Relaxed surfaces of BaK2Ga4Si8Te24 (P222)

Miller indices refer to the conventional cell with roughly a = 25.2 Å, b = 8.4 Å, c = 6.6 Å. A slab's termination, or an adsorbate's site, needn't be the most stable one. Unless it was free, the lattice is the bulk crystal's, which may come from another functional.

A (100) slab (1 Ba, 4 Ga, 2 K, 8 Si and 24 Te atoms), relaxed in r2SCAN+rVV10 with the first 23 atoms held:
39
Lattice="6.5484 0 0 0 8.5617 0 0 0 39.4095" pbc="T T F"
Si 0 4.281 13.215
Si 3.274 4.281 13.243
Te 1.631 2.867 14.559
Te 4.918 5.694 14.559
Te 4.818 1.342 15.903
Te 1.731 7.22 15.903
Ga 0 0 17.341
Si 3.274 0 17.375
K 0 4.281 17.447
Te 1.701 1.42 18.774
Te 4.847 7.141 18.774
Te 4.905 2.817 20.209
Te 1.644 5.745 20.209
Ba 0 0 21.661
Ga 0 4.281 21.661
Ga 3.274 4.281 21.661
Te 1.644 2.817 23.113
Te 4.905 5.745 23.113
Te 4.847 1.42 24.549
Te 1.701 7.141 24.549
Si 3.274 0 25.948
K 0 4.281 25.876
Ga 0 0 25.981
Te 4.91 1.321 7.795
Te 1.638 7.241 7.795
Si 0 0 9.174
Si 3.274 0 9.176
Te 1.636 1.347 10.549
Te 4.913 7.215 10.549
Te 4.899 2.946 11.853
Te 1.649 5.616 11.853
Te 1.731 1.356 27.405
Te 4.817 7.206 27.405
Te 4.922 2.827 28.853
Te 1.626 5.735 28.853
Si 3.274 4.281 30.121
Si 0 4.281 30.158
Te 1.652 2.944 31.497
Te 4.897 5.618 31.497

A (110) slab (2 Ba, 8 Ga, 4 K, 16 Si and 48 Te atoms), relaxed in r2SCAN+rVV10 with the first 48 atoms held:
78
Lattice="6.5484 0 0 0 26.0882 0 0 0 35.542" pbc="T T F"
Te 1.649 11.132 13.09
Te 4.905 2.296 13.242
Te 4.847 23.827 13.347
Te 1.636 15.391 13.427
K 0 5.386 13.718
Te 4.918 8.578 14.105
Te 1.731 21.089 14.215
Te 1.644 25.641 14.195
Te 4.912 12.672 14.372
Ga 0 1.405 15.101
Ga 3.274 1.405 15.101
Si 0 14.449 15.101
Si 3.274 14.449 15.101
Te 4.912 16.227 15.831
Te 1.644 3.257 16.008
Te 1.731 7.809 15.988
Te 4.918 20.32 16.097
K 0 23.512 16.484
Te 1.636 13.507 16.776
Te 4.847 5.071 16.856
Te 4.905 0.514 16.961
Te 1.649 17.766 17.112
Ga 0 6.891 17.727
Si 3.274 6.859 17.738
Si 0 19.514 17.873
Si 3.274 19.541 17.864
Te 4.818 8.69 18.522
Te 4.899 13.093 18.735
Te 1.631 21.248 18.767
Te 1.701 25.704 18.751
Ba 0 2.81 19.145
Te 1.701 6.003 19.539
Te 1.631 10.46 19.523
Te 4.899 18.615 19.554
Te 4.818 23.018 19.767
Si 0 12.194 20.417
Si 3.274 12.167 20.426
Ga 0 24.817 20.563
Si 3.274 24.849 20.552
Te 1.649 13.942 21.178
Te 4.905 5.106 21.329
Te 4.847 0.549 21.434
Te 1.636 18.201 21.514
K 0 8.196 21.806
Te 4.918 11.388 22.193
Te 1.644 2.363 22.282
Te 1.731 23.899 22.302
Te 4.912 15.481 22.459
Te 1.801 4.64 7.879
Te 4.889 2.072 8.802
Ga 0.056 3.916 9.634
Si 3.316 3.853 9.691
Te 4.863 5.697 10.443
Te 4.899 10.179 10.604
Te 1.678 22.899 10.658
Ba 6.545 0.003 11.22
Te 1.631 7.673 11.376
Te 1.723 3.07 11.521
Te 4.781 20.294 11.56
Si 3.276 9.349 12.329
Si 6.547 9.377 12.318
Si 3.257 22.054 12.45
Ga 6.527 21.971 12.461
Ga 3.269 4.239 23.215
Ga 6.546 4.247 23.247
Si 0.006 17.262 23.201
Si 3.27 17.264 23.2
Te 4.913 19.02 23.973
Te 1.652 6.069 24.093
Te 4.928 23.236 24.199
K 0.06 0.41 24.538
Te 1.639 16.396 24.907
Te 4.884 3.386 25.061
Te 1.655 20.66 25.291
Si 0.001 22.436 25.987
Si 3.289 22.461 25.973
Te 1.64 24.145 26.884
Te 4.907 21.714 27.742

A (321) slab (4 Ba, 16 Ga, 8 K, 32 Si and 96 Te atoms), relaxed in r2SCAN+rVV10 with the first 78 atoms held:
156
Lattice="15.6471 0 0 0.7963 26.8858 0 0 0 27.473" pbc="T T F"
Si 8.62 19.144 11.184
Si 3.537 23.673 11.205
Ba 5.481 1.433 11.277
Ga 13.305 1.433 11.277
Si 8.222 6.078 11.349
Si 13.703 14.875 11.277
Si 3.139 10.607 11.37
Te 6.482 20.492 11.455
Te 1.443 25.087 11.464
Te 11.128 2.894 11.559
Te 6.196 7.539 11.682
Te 11.636 16.263 11.698
Te 1.051 11.964 11.766
Te 15.77 16.128 12.008
Te 10.758 20.259 11.988
Te 9.194 26.404 12.033
Te 5.227 11.82 12.095
Te 3.812 17.22 12.089
Te 14.261 21.678 12.098
Te 5.631 24.824 12.066
Te 15.481 2.633 12.157
Te 3.28 4.182 12.195
Te 10.248 7.316 12.193
Te 13.896 8.773 12.215
Te 8.896 12.907 12.188
Te 7.947 17.066 12.443
Te 2.979 21.537 12.42
Te 13.028 12.772 12.499
Te 13.526 26.138 12.644
Te 7.682 3.976 12.668
Te 2.547 8.546 12.735
Si 5.879 18.454 12.838
Ga 0.796 22.926 12.834
Ga 10.564 0.716 12.919
Si 10.962 14.159 12.919
K 8.62 23.023 12.876
K 13.305 5.295 12.962
Ga 5.481 5.392 13.004
Si 0.398 9.865 13.001
Si 3.139 17.711 14.469
Si 13.703 22.241 14.49
Ba 0 0 14.561
Ga 7.824 0 14.561
Si 2.741 4.645 14.633
Si 8.222 13.443 14.561
Si 13.305 9.175 14.654
Te 1.001 19.059 14.739
Te 11.609 23.654 14.748
Te 5.647 1.461 14.843
Te 0.714 6.106 14.967
Te 11.217 10.531 15.05
Te 6.155 14.83 14.982
Te 10.289 14.695 15.292
Te 5.277 18.827 15.273
Te 15.797 23.392 15.35
Te 3.713 24.972 15.318
Te 10 1.2 15.441
Te 15.393 10.387 15.379
Te 13.978 15.787 15.373
Te 8.779 20.245 15.382
Te 13.446 2.75 15.479
Te 4.767 5.883 15.477
Te 8.415 7.34 15.499
Te 3.415 11.475 15.473
Te 2.466 15.633 15.727
Te 13.145 20.104 15.705
Te 7.547 11.339 15.783
Te 8.045 24.705 15.928
Te 2.201 2.543 15.952
Te 12.713 7.113 16.019
Si 16.045 17.021 16.122
Ga 10.962 21.493 16.118
K 7.824 3.863 16.246
Si 5.481 12.727 16.204
K 3.139 21.59 16.161
Ga 5.879 26.169 16.204
Ga 15.647 3.96 16.289
Si 10.564 8.432 16.285
Te 5.574 17.683 8.143
Te 16.142 21.906 8.081
Te 1.101 4.287 8.164
Te 11.86 22.024 8.225
Ba 10.947 2.849 8.275
Te 10.691 13.431 8.329
Te 7.1 26.612 8.321
Si 14.069 20.907 8.431
Ga 3.293 3.028 8.537
Te 0.344 8.765 8.546
Te 11.781 9.078 8.454
Te 1.314 17.856 8.453
Te 11.331 26.334 8.493
Te 6.421 13.573 8.56
Si 3.512 16.73 8.583
Te 13.906 1.054 8.73
Si 13.856 7.822 8.683
Si 8.627 12.447 8.685
Te 9.217 18.735 8.762
Te 4.096 23.198 8.8
Te 5.542 4.007 8.864
Te 8.805 5.725 8.88
Te 3.73 10.256 8.919
Te 14.309 14.413 8.863
Te 2.861 14.398 9.191
Te 13.436 18.629 9.185
Te 2.594 0.665 9.281
Te 8.006 10.109 9.305
Te 8.599 23.164 9.341
Si 9.168 25.592 9.267
Te 13.262 5.497 9.385
Si 11.267 19.921 9.54
Ga 6.24 24.404 9.528
Ga 0.468 2.202 9.613
K 3.246 6.681 9.592
Si 0.697 15.674 9.598
K 14.138 24.49 9.631
Ga 10.988 6.908 9.713
Si 5.847 11.386 9.696
Si 13.324 16.247 17.77
Si 8.164 20.816 17.786
Si 12.934 3.184 17.944
Si 7.845 7.726 17.932
Si 2.821 11.963 17.878
Ga 3.12 25.429 17.864
Ba 10.884 25.441 17.851
Te 0.102 0.057 18.074
Te 5.632 8.95 18.12
Te 11.177 17.568 18.112
Te 0.635 13.218 18.233
Te 6.104 22.237 18.157
Te 10.857 4.611 18.256
K 15.511 20.866 18.378
Si 4.949 6.56 18.48
Te 3.043 18.925 18.488
Te 4.868 13.205 18.61
Te 15.48 17.297 18.584
Te 10.302 21.895 18.627
Te 9.917 8.902 18.689
Ga 5.31 19.831 18.724
Te 5.304 26.525 18.718
Te 14.959 4.41 18.763
Si 10.513 15.251 18.754
Si 15.659 10.887 18.862
Te 12.688 14.075 18.91
Ga 15.764 24.607 18.866
Te 7.884 1.163 18.964
Ga 10.063 2.261 19.002
Te 7.59 18.67 18.979
Te 2.225 9.801 19.066
Te 8.443 14.275 19.104
Te 7.168 5.609 19.175
Te 2.84 5.826 19.197
Te 13.603 9.885 19.225
Te 13.522 23.627 19.188
Te 12.365 1.095 19.258
Te 2.308 23.348 19.254
K 2.43 2.348 19.485

A (611) slab (4 Ba, 16 Ga, 8 K, 32 Si and 96 Te atoms), relaxed in r2SCAN+rVV10 with the first 78 atoms held:
156
Lattice="10.7789 0 0 2.312 39.7652 0 0 0 27.4312" pbc="T T F"
Si 5.712 32.49 11.123
Si 4.301 39.15 11.165
K 9.691 39.195 11.222
Ga 0.578 6.123 11.306
Si 7.123 26.006 11.306
Te 5.737 29.976 11.322
Te 4.429 36.636 11.274
K 4.556 12.817 11.39
Si 9.946 12.862 11.446
Te 0.742 3.501 11.526
Si 8.535 19.522 11.488
Te 7.139 23.486 11.461
Te 10.118 10.337 11.657
Te 8.667 16.999 11.768
Te 1.709 29.183 11.948
Te 7.826 33.665 11.908
Te 4.073 0.555 12.024
Te 7.214 2.864 12.029
Te 10.974 35.757 11.968
Te 3.129 22.659 12.114
Te 9.129 27.312 12.108
Te 2.739 7.35 12.187
Te 5.795 9.57 12.263
Te 1.17 14.097 12.347
Te 4.424 16.298 12.322
Te 10.564 20.802 12.263
Te 3.599 32.98 12.449
Te 12.996 39.714 12.503
Te 9.196 6.697 12.703
Te 5.118 26.484 12.763
Si 3.723 30.466 12.758
Ga 2.312 37.088 12.75
Ba 3.978 4.082 12.917
Ga 9.368 4.082 12.917
Te 7.942 13.452 12.857
Te 6.506 19.979 12.913
Si 5.134 23.965 12.917
Ga 7.957 10.842 13.084
Si 6.545 17.463 13.077
Si 1.734 28.407 14.347
K 5.712 35.112 14.445
Si 11.102 35.068 14.388
Ga 7.379 2.041 14.529
Si 3.145 21.924 14.529
Te 1.759 25.894 14.546
Te 11.23 32.553 14.498
K 0.578 8.735 14.613
Si 5.967 8.78 14.67
Si 4.556 15.44 14.711
Te 3.161 19.404 14.684
Te 9.855 39.184 14.75
Te 6.14 6.255 14.881
Te 4.688 12.917 14.991
Te 3.847 29.583 15.131
Te 8.51 25.101 15.172
Te 6.995 31.675 15.191
Te 2.407 36.238 15.247
Te 9.93 18.577 15.337
Te 5.151 23.23 15.332
Te 5.548 38.547 15.253
Te 9.54 3.267 15.411
Te 1.817 5.488 15.486
Te 11.225 12.215 15.545
Te 6.585 16.72 15.486
Te 7.971 10.015 15.571
Te 10.4 28.898 15.672
Te 9.018 35.631 15.726
Te 5.217 2.614 15.926
Te 11.918 22.402 15.986
Si 10.524 26.384 15.981
Ga 9.113 33.006 15.974
Ba 0 0 16.141
Ga 5.389 0 16.141
Te 3.964 9.37 16.08
Te 2.527 15.897 16.136
Si 1.156 19.883 16.141
Ga 3.978 6.759 16.308
Si 2.567 13.381 16.301
K 0.585 3.412 8.098
Te 4.792 7.671 8.248
Te 2.412 31.283 8.198
Te 6.32 1.075 8.27
Te 9.833 33.97 8.274
Te 3.367 14.552 8.416
Te 11.2 27.461 8.373
Te 11.823 37.8 8.416
Te 8.232 4.855 8.531
Te 1.854 21.05 8.527
Te 3.8 24.901 8.51
Ga 4.803 10.211 8.634
Si 11.377 29.917 8.647
Si 9.958 36.42 8.559
Te 1.956 0.106 8.731
Te 5.637 33.292 8.728
Te 0.498 6.946 8.798
Te 5.294 18.356 8.768
Te 6.908 11.498 8.876
Si 3.406 16.967 8.913
Si 1.991 23.503 8.866
Te 7.057 26.751 8.888
Te 9.942 13.539 9.006
Te 8.486 20.258 9.066
Si 6.504 3.361 9.23
K 6.876 15.174 9.188
Te 7.619 37.017 9.196
Te 2.435 10.819 9.34
Te 4.102 4.101 9.411
Ga 4.036 1.433 9.541
Te 9.119 30.516 9.494
Si 7.679 34.485 9.52
Ga 2.629 8.211 9.68
Ba 7.986 8.206 9.74
Te 1.185 17.581 9.734
Te 10.503 24.048 9.734
Si 9.088 27.978 9.679
Si 10.517 21.507 9.845
Ga 1.155 14.937 9.867
Si 8.545 24.438 17.602
Si 7.071 30.999 17.638
K 12.524 31.123 17.679
Si 9.957 17.916 17.772
Te 8.521 21.892 17.757
Te 7.277 28.493 17.792
Ga 5.652 37.754 17.786
Si 2.023 4.66 17.894
Si 11.337 11.383 17.938
K 7.355 4.595 17.98
Te 9.903 15.379 17.973
Te 5.676 35.093 18.025
Te 2.201 2.137 18.163
Te 0.614 8.842 18.216
Te 10.615 25.617 18.387
Te 2.722 27.783 18.378
Ga 4.843 28.956 18.523
Te 9.144 32.21 18.492
Te 1.225 19.124 18.552
Si 6.253 22.48 18.581
Te 2.621 12.582 18.698
Te 7.782 38.99 18.655
Te 8.585 1.217 18.772
Te 3.994 5.925 18.78
Si 9.017 9.395 18.795
Si 7.647 16.008 18.8
Ga 3.282 35.793 18.792
Ga 10.553 2.654 18.933
Te 6.401 24.933 18.874
Te 4.442 21.085 18.956
Te 5.057 31.502 19.044
Te 7.836 18.465 19.053
Ba 9.027 35.757 19.113
Te 9.163 11.845 19.16
Te 5.795 14.674 19.179
Te 12.127 34.303 19.174
Te 3.478 38.309 19.17
Te 10.749 5.211 19.261
Te 7.194 8.05 19.317

A (010) slab (2 Ba, 8 Ga, 4 K, 16 Si and 48 Te atoms), relaxed in r2SCAN+rVV10 with the first 27 atoms held:
78
Lattice="6.5484 0 0 0 24.6433 0 0 0 31.527" pbc="T T F"
Ga 0 0 13.601
Ga 3.274 0 13.601
K 0 4.214 13.601
Si 0 8.447 13.601
Si 3.274 8.418 13.601
Si 0 16.197 13.601
Si 3.274 16.225 13.601
K 0 20.429 13.601
Te 1.649 9.848 14.894
Te 4.899 14.795 14.894
Te 4.918 7.103 15.015
Te 1.631 17.541 15.015
Te 1.644 1.452 15.065
Te 4.905 23.191 15.065
Te 4.847 2.887 16.462
Te 1.731 5.759 16.54
Te 4.818 18.884 16.54
Te 1.701 21.756 16.462
Te 4.912 10.882 16.61
Te 1.636 13.761 16.61
Ba 0 0 17.882
Ga 0 4.32 17.882
Si 3.274 4.286 17.882
Si 0 12.322 17.882
Si 3.274 12.322 17.882
Ga 0 20.323 17.882
Si 3.274 20.357 17.882
Te 4.91 10.936 7.83
Te 1.639 13.707 7.83
Te 4.906 2.764 7.891
Te 1.817 5.504 7.865
Te 4.732 19.139 7.865
Te 1.642 21.879 7.891
Si 0 12.322 9.139
Si 3.274 12.322 9.143
Ga 0.072 4.232 9.278
Si 3.334 4.158 9.31
Ga 6.476 20.412 9.278
Si 3.214 20.486 9.31
Ba 0 0 9.514
Te 1.635 10.872 10.414
Te 4.913 13.771 10.414
Te 4.881 5.659 10.622
Te 1.667 18.985 10.622
Te 1.742 2.807 10.775
Te 4.806 21.837 10.775
Te 4.898 1.478 12.169
Te 1.633 7.109 12.183
Te 4.916 17.535 12.183
Te 1.65 23.166 12.169
Te 4.9 9.844 12.299
Te 1.648 14.8 12.299
Te 4.816 5.792 19.206
Te 1.637 10.878 19.159
Te 4.912 13.765 19.159
Te 1.733 18.851 19.206
Te 1.7 2.901 19.309
Te 4.849 21.742 19.309
Te 4.908 1.431 20.592
Te 1.641 23.212 20.592
Te 1.627 7.058 20.817
Te 4.922 17.586 20.817
Te 4.9 9.889 20.956
Te 1.649 14.754 20.956
Ga 0 0 22.146
Ga 3.274 0 22.108
K 6.4 4.067 22.142
K 0.148 20.576 22.142
Si 0.006 8.444 22.204
Si 3.266 8.417 22.199
Si 3.283 16.227 22.199
Si 6.543 16.199 22.204
Te 1.66 1.42 23.563
Te 4.916 7.132 23.62
Te 1.648 9.747 23.585
Te 4.901 14.896 23.585
Te 1.632 17.511 23.62
Te 4.889 23.224 23.563

A (211) slab (3 Ba, 12 Ga, 6 K, 24 Si and 72 Te atoms), relaxed in r2SCAN+rVV10 with the first 45 atoms held:
117
Lattice="10.7789 0 0 -2.8223 26.7491 0 0 0 29.9387" pbc="T T F"
Te 4.531 19.503 12.202
Te 5.795 6.516 12.348
Si 6.545 21.017 12.293
Te 3.884 0.224 12.404
Ga 7.957 8.026 12.455
Te 2.527 13.926 12.692
Te 3.273 23.684 12.811
Te 4.688 10.763 13.125
Ga 0.578 3.034 13.171
Si -0.833 16.409 13.171
Te 1.172 17.94 13.244
Te 2.739 4.534 13.352
Te -0.961 23.249 13.843
Te 0.446 10.415 13.949
Ga 1.156 24.792 13.887
Si 2.567 11.801 14.049
Te 9.196 4.21 14.119
Te 7.94 17.53 14.217
Te -0.817 14.276 14.521
Te 0.742 0.843 14.628
Si 4.556 19.979 14.678
K 0.578 6.917 14.81
Si 5.967 6.983 14.838
Te 6.67 21.387 14.798
Te 7.971 8.5 15.032
Te 7.214 0.527 15.376
Te 5.952 13.866 15.492
Ba 3.978 2.023 15.567
Ga 9.368 2.023 15.567
Si 7.957 15.397 15.567
Te 2.443 21.047 15.602
Te 3.964 8.18 15.789
Te 4.581 17.873 16.063
Te 6.14 4.873 16.24
Si -0.833 23.811 16.296
K 4.556 23.878 16.324
Si 0.578 10.816 16.456
Te 2.607 12.311 16.517
Te 1.251 25.251 16.484
Te 0.553 17.48 16.994
Te 1.817 4.493 17.14
Si 2.567 18.994 17.085
Ga 3.978 6.003 17.247
Te 7.862 24.95 17.196
Te 9.328 11.903 17.484
Te 6.864 15.871 7.758
Te 8.412 13.317 7.898
Te 5.471 18.872 8.032
Te 7.512 25.346 8.224
Te 6.938 6.519 8.599
Ga 4.848 5.236 8.894
Si 3.412 18.201 8.908
Te 3.022 25.393 9.044
Te 2.461 6.112 9.152
Te 4.511 12.439 9.193
Si 6.534 13.952 9.307
Ga 5.468 26.111 9.296
Te 1.335 19.454 9.394
Te 4.756 2.818 9.792
Te 2.983 15.961 9.815
Te -0.038 23.286 9.767
K 4.517 8.854 9.903
Te 1.222 10.646 9.854
Si -1.985 22.206 10.451
Te 0.418 2.559 10.596
Si -0.581 9.333 10.578
Ga 2.603 4.034 10.735
Te -1.003 15.943 10.708
Te 6.448 23.036 10.667
Ba 7.94 4.053 10.818
Si 1.079 17.332 10.789
Te 7.98 10.265 11.023
Te -0.557 7.004 11.438
Te 8.661 19.916 11.395
K -2.115 25.86 11.461
Si 3.165 25.859 11.501
Te 8.111 0.503 11.676
Si 4.574 12.851 11.686
Te 6.54 14.427 11.787
Te -0.766 21.656 17.633
Te 0.74 8.755 17.926
Ga 7.293 1.046 17.957
Si 6.055 14.424 17.954
Te 7.951 16.053 18.007
Te 9.443 2.538 18.127
Te 7.174 8.449 18.519
Te 5.748 21.309 18.711
Ga 7.959 22.817 18.735
Si 9.333 9.721 18.799
Te 5.102 2.207 18.921
Te 3.883 15.281 18.966
Si 0.612 17.984 19.465
K 2.038 22.812 19.511
Te 4.464 25.611 19.509
Si 1.994 4.958 19.64
Te 2.768 19.295 19.595
Te 6.348 12.493 19.702
K 7.327 4.887 19.811
Te 3.996 6.458 19.829
Si 3.889 12.959 19.867
Ga 2.091 26.613 19.943
Ba 10.654 0.104 20.319
Te -1.406 19.198 20.395
Te -0.043 6.115 20.611
Si 6.692 9.867 20.612
Te 2.16 11.698 20.722
Te 0.492 15.848 20.821
Te 0.201 25.375 20.926
Si 5.648 22.33 20.969
Te 2.141 2.864 21.072
Te 9.171 10.197 21.243
Si -1.715 16.896 21.283
Te 7.905 23.288 21.338
Ga -0.265 3.715 21.538
Te 8.607 2.324 22.159
Te 7.134 15.988 22.158
Te 3.903 22.285 22.503

A (121) slab (4 Ba, 16 Ga, 8 K, 32 Si and 96 Te atoms), relaxed in r2SCAN+rVV10 with the first 55 atoms held:
156
Lattice="15.6471 0 0 5.4811 24.9024 0 0 0 29.6215" pbc="T T F"
Te 17.713 10.744 12.147
Te 12.73 23.16 12.307
Te 5.685 17.4 12.649
Te 10.88 5.481 12.739
Si 7.824 16.028 12.744
Si 12.907 3.984 12.803
Te 2.934 6.812 12.927
Te 13.464 18.713 12.956
Te 9.962 17.316 13.225
Te 14.933 5.401 13.29
Te 17.83 18.663 13.305
Ga 15.647 20.112 13.337
Si 5.083 8.073 13.397
K 7.824 20.216 13.353
Te 7.232 6.73 13.489
Te 15.813 0.968 13.845
Si 12.907 11.936 13.959
Te 10.839 13.385 13.999
Ga 7.824 24.387 13.959
Ba 15.647 24.387 13.959
Te 7.965 2.379 14.119
Te 18.662 14.411 14.124
Te 14.974 13.336 14.333
Te 4.519 0.874 14.491
Te 7.151 14.356 14.506
Si 5.083 15.799 14.521
Te 12.367 2.305 14.63
K 2.342 3.655 14.565
Ga 10.166 3.759 14.581
Te 10.813 21.319 14.992
Si 12.907 19.887 15.115
Si 2.342 7.843 15.174
Te 15.902 9.256 15.198
Te 18.564 22.74 15.193
Te 8.1 10.278 15.357
Te 4.43 9.204 15.554
Te 15 21.225 15.641
Te 12.232 10.229 15.693
Si 10.166 11.678 15.732
Ga 20.73 24.129 15.732
Te 7.249 22.644 15.853
Te 15.851 16.884 16.195
Si 7.425 3.468 16.349
Te 5.399 4.966 16.285
Si 17.989 15.513 16.29
Te 13.1 6.296 16.473
Te 7.983 18.198 16.502
Te 9.451 4.885 16.836
Te 4.481 16.801 16.771
Si 15.249 7.557 16.943
Te 12.349 18.147 16.851
Ga 10.166 19.596 16.883
K 17.989 19.701 16.899
Te 1.751 6.215 17.035
Te 10.332 0.453 17.391
Te 15.364 10.101 7.889
Te 6.344 22.457 7.963
Te 11.112 10.419 8.112
Te 7.536 11.659 8.099
Te 10.585 22.175 8.097
Te 14.178 23.796 8.1
Te 3.281 11.136 8.229
Te 18.636 23.944 8.375
Si 13.285 9.315 8.525
Si 8.469 21.436 8.751
Si 5.423 12.167 8.895
Ga 16.38 24.56 9.122
Te 16.409 6.089 9.226
Te 15.356 17.815 9.162
Te 11.053 17.997 9.162
Te 8.369 7.392 9.358
Te 18.969 19.315 9.372
Te 4.953 5.92 9.493
Si 13.255 16.946 9.652
Ga 5.467 20.698 9.718
Si 2.839 4.96 9.81
Te 12.628 7.292 9.823
Si 10.491 8.665 9.823
Te 7.749 19.313 9.828
K 13.351 20.787 9.802
Te 5.702 1.409 10.2
Si 18.26 12.397 10.325
Ga 13.347 24.867 10.328
Te 16.208 13.838 10.358
Te 13.424 2.96 10.542
Ba 21.062 24.888 10.5
Te 4.718 13.793 10.642
Te 8.413 14.925 10.554
K 7.792 4.096 10.917
Te 12.596 14.909 10.917
Te 10.1 1.324 10.984
Ga 15.623 4.305 10.995
Si 10.465 16.298 10.959
Te 2.263 2.889 11.066
Te 16.338 21.837 11.474
Si 7.793 8.374 11.624
Si 18.436 20.395 11.559
Te 5.711 9.78 11.665
Te 8.421 23.302 11.651
Te 13.561 10.782 11.821
Te 9.86 9.762 12.003
Te 4.881 21.738 12.095
Ga 10.619 24.709 12.137
Si 15.629 12.185 12.172
Si 7.468 11.41 17.537
Ba 10.086 23.907 17.505
Ga 17.954 23.858 17.482
Te 5.409 12.872 17.577
Te 2.437 1.92 17.71
Te 13.207 13.874 17.653
Te 9.538 12.802 17.891
Te 14.649 0.404 17.973
Te 17.33 13.752 17.956
K 12.482 3.063 18.144
Si 15.298 15.219 18.061
Te 6.847 1.802 18.171
Ga 4.664 3.29 18.164
Te 10.312 8.555 18.579
Te 5.314 20.823 18.583
Si 12.518 7.317 18.709
Si 7.454 19.397 18.668
Te 13.005 22.28 18.735
Te 2.707 9.826 19.026
Te 14.595 8.655 19.136
K 14.867 19.413 19.136
Te 9.555 20.668 19.212
Ga 15.177 23.711 19.333
Si 9.595 6.294 19.442
Te 6.885 9.791 19.385
Si 4.821 11.21 19.371
Te 17.328 22.154 19.43
Te 10.499 16.379 19.83
Ga 4.547 18.637 19.844
Te 15.473 4.431 19.902
Si 12.592 14.931 19.854
Si 1.918 2.978 19.957
Te 17.921 17.763 19.963
Te 3.925 4.4 20.419
Te 11.81 5.592 20.441
Te 7.497 5.834 20.397
Te 14.773 16.081 20.392
Te 6.849 17.693 20.426
Ga 12.305 23.791 20.717
Si 17.634 11.427 20.791
Ba 20.176 23.557 20.817
Te 10.046 24.739 20.949
Si 9.758 14.392 21.137
Ga 14.652 2.383 21.217
Te 12.496 1.255 21.498
Te 4.128 12.443 21.479
Te 11.879 13.188 21.547
K 6.831 2.562 21.607
Te 15.52 11.889 21.615
Te 14.508 24.623 21.694
Te 1.298 1.328 21.811
Te 7.645 13.732 21.807

A (010) slab (2 Ba, 8 Ga, 4 K, 16 Si and 48 Te atoms), relaxed in r2SCAN+rVV10 with the first 47 atoms held:
78
Lattice="6.5484 0 0 0 24.6433 0 0 0 35.6162" pbc="T T F"
Ga 0 0 13.601
Ga 3.274 0 13.601
K 0 4.214 13.601
Si 0 8.447 13.601
Si 3.274 8.418 13.601
Si 0 16.197 13.601
Si 3.274 16.225 13.601
K 0 20.429 13.601
Te 1.649 9.848 14.894
Te 4.899 14.795 14.894
Te 4.918 7.103 15.015
Te 1.631 17.541 15.015
Te 1.644 1.452 15.065
Te 4.905 23.191 15.065
Te 4.847 2.887 16.462
Te 1.731 5.759 16.54
Te 4.818 18.884 16.54
Te 1.701 21.756 16.462
Te 4.912 10.882 16.61
Te 1.636 13.761 16.61
Ba 0 0 17.882
Ga 0 4.32 17.882
Si 3.274 4.286 17.882
Si 0 12.322 17.882
Si 3.274 12.322 17.882
Ga 0 20.323 17.882
Si 3.274 20.357 17.882
Te 4.818 5.759 19.224
Te 1.636 10.882 19.154
Te 4.912 13.761 19.154
Te 1.731 18.884 19.224
Te 1.701 2.887 19.303
Te 4.847 21.756 19.303
Te 4.905 1.452 20.699
Te 1.631 7.103 20.75
Te 4.918 17.541 20.75
Te 1.644 23.191 20.699
Te 4.899 9.848 20.87
Te 1.649 14.795 20.87
Ga 0 0 22.163
Ga 3.274 0 22.163
K 0 4.214 22.163
Si 0 8.447 22.163
Si 3.274 8.418 22.163
Si 0 16.197 22.163
Si 3.274 16.225 22.163
K 0 20.429 22.163
Te 1.81 5.456 7.85
Te 4.739 19.187 7.85
Te 4.898 2.735 7.884
Te 1.651 21.909 7.884
Si 3.327 4.125 9.306
Ga 0.065 4.2 9.273
Ga 6.483 20.444 9.273
Si 3.222 20.518 9.306
Ba 0 0 9.513
Te 4.874 5.621 10.622
Te 1.675 19.023 10.622
Te 1.736 2.789 10.785
Te 4.813 21.855 10.785
Te 1.632 7.15 12.148
Te 4.917 17.494 12.148
Te 4.898 1.478 12.172
Te 1.651 23.165 12.172
Te 4.9 9.792 12.267
Te 1.649 14.851 12.267
Te 1.648 9.786 23.528
Te 4.9 14.858 23.528
Te 1.648 1.438 23.59
Te 4.917 7.12 23.578
Te 1.632 17.523 23.578
Te 4.901 23.205 23.59
Te 4.913 10.896 25.344
Te 1.635 13.748 25.344
Si 0 12.322 26.642
Si 3.274 12.322 26.638
Te 1.639 10.96 27.977
Te 4.91 13.683 27.977
